Relaxed crystal structures

Hg2CdO2(SeO4) (P-1), relaxed in r2SCAN:
{"group": "P-1", "cell": {"a": 6.916, "b": 7.196, "c": 7.536, "alpha": 74.83, "beta": 68.02, "gamma": 64.24}, "sites": [["Hg", "2i", 0.1556, 0.3568, 0.2956], ["Hg", "2i", 0.3421, 0.6407, 0.7047], ["Cd", "2i", 0.3336, 0.1363, 0.712], ["Se", "2i", 0.2023, 0.8684, 0.185], ["O", "2i", 0.0596, 0.0735, 0.6705], ["O", "2i", 0.1505, 0.4785, 0.7397], ["O", "2i", 0.2245, 0.0812, 0.0439], ["O", "2i", 0.2742, 0.6777, 0.0651], ["O", "2i", 0.3645, 0.7929, 0.3257], ["O", "2i", 0.4494, 0.1987, 0.363]]}

CaHg(SeO3)2 (P21/c), relaxed in r2SCAN:
{"group": "P2_1/n", "cell": {"a": 5.862, "b": 5.709, "c": 9.574, "beta": 93.56}, "sites": [["Hg", "2a", 0, 0, 0], ["Ca", "2d", 0, 0, 0.5], ["Se", "4e", 0.4927, 0.0635, 0.2935], ["O", "4e", 0.745, 0.1895, 0.3398], ["O", "4e", 0.3991, 0.2096, 0.1501], ["O", "4e", 0.3317, 0.2036, 0.4244]]}

MgHg(SeO3)2 (P21/c), relaxed in r2SCAN:
{"group": "P2_1/n", "cell": {"a": 5.422, "b": 5.631, "c": 9.086, "beta": 92.75}, "sites": [["Hg", "2a", 0, 0, 0], ["Mg", "2d", 0, 0, 0.5], ["Se", "4e", 0.4952, 0.0556, 0.2864], ["O", "4e", 0.7715, 0.1665, 0.3435], ["O", "4e", 0.4184, 0.2203, 0.1378], ["O", "4e", 0.3168, 0.1973, 0.4236]]}

SrHg(SeO3)2 (P21/c), relaxed in r2SCAN:
{"group": "P2_1/n", "cell": {"a": 6.17, "b": 5.787, "c": 9.706, "beta": 95.6}, "sites": [["Hg", "2a", 0, 0, 0], ["Sr", "2d", 0, 0, 0.5], ["Se", "4e", 0.4862, 0.0682, 0.2967], ["O", "4e", 0.7239, 0.2062, 0.335], ["O", "4e", 0.3748, 0.2016, 0.1543], ["O", "4e", 0.3412, 0.2023, 0.4272]]}

SrHg(CO3)2 (P21/c), relaxed in r2SCAN:
{"group": "P2_1/n", "cell": {"a": 4.345, "b": 7.43, "c": 8.767, "beta": 91.4}, "sites": [["Hg", "2a", 0, 0, 0], ["Sr", "2d", 0, 0, 0.5], ["C", "4e", 0.424, 0.1267, 0.2357], ["O", "4e", 0.5221, 0.1426, 0.3729], ["O", "4e", 0.5447, 0.1945, 0.1197], ["O", "4e", 0.1702, 0.0276, 0.2192]]}

BaHg(CO3)2 (P21/c), relaxed in r2SCAN:
{"group": "P2_1/n", "cell": {"a": 4.55, "b": 7.64, "c": 9.075, "beta": 92.37}, "sites": [["Hg", "2a", 0, 0, 0], ["Ba", "2d", 0, 0, 0.5], ["C", "4e", 0.4158, 0.1169, 0.2276], ["O", "4e", 0.51, 0.1337, 0.3605], ["O", "4e", 0.533, 0.1785, 0.1155], ["O", "4e", 0.1672, 0.0237, 0.2107]]}
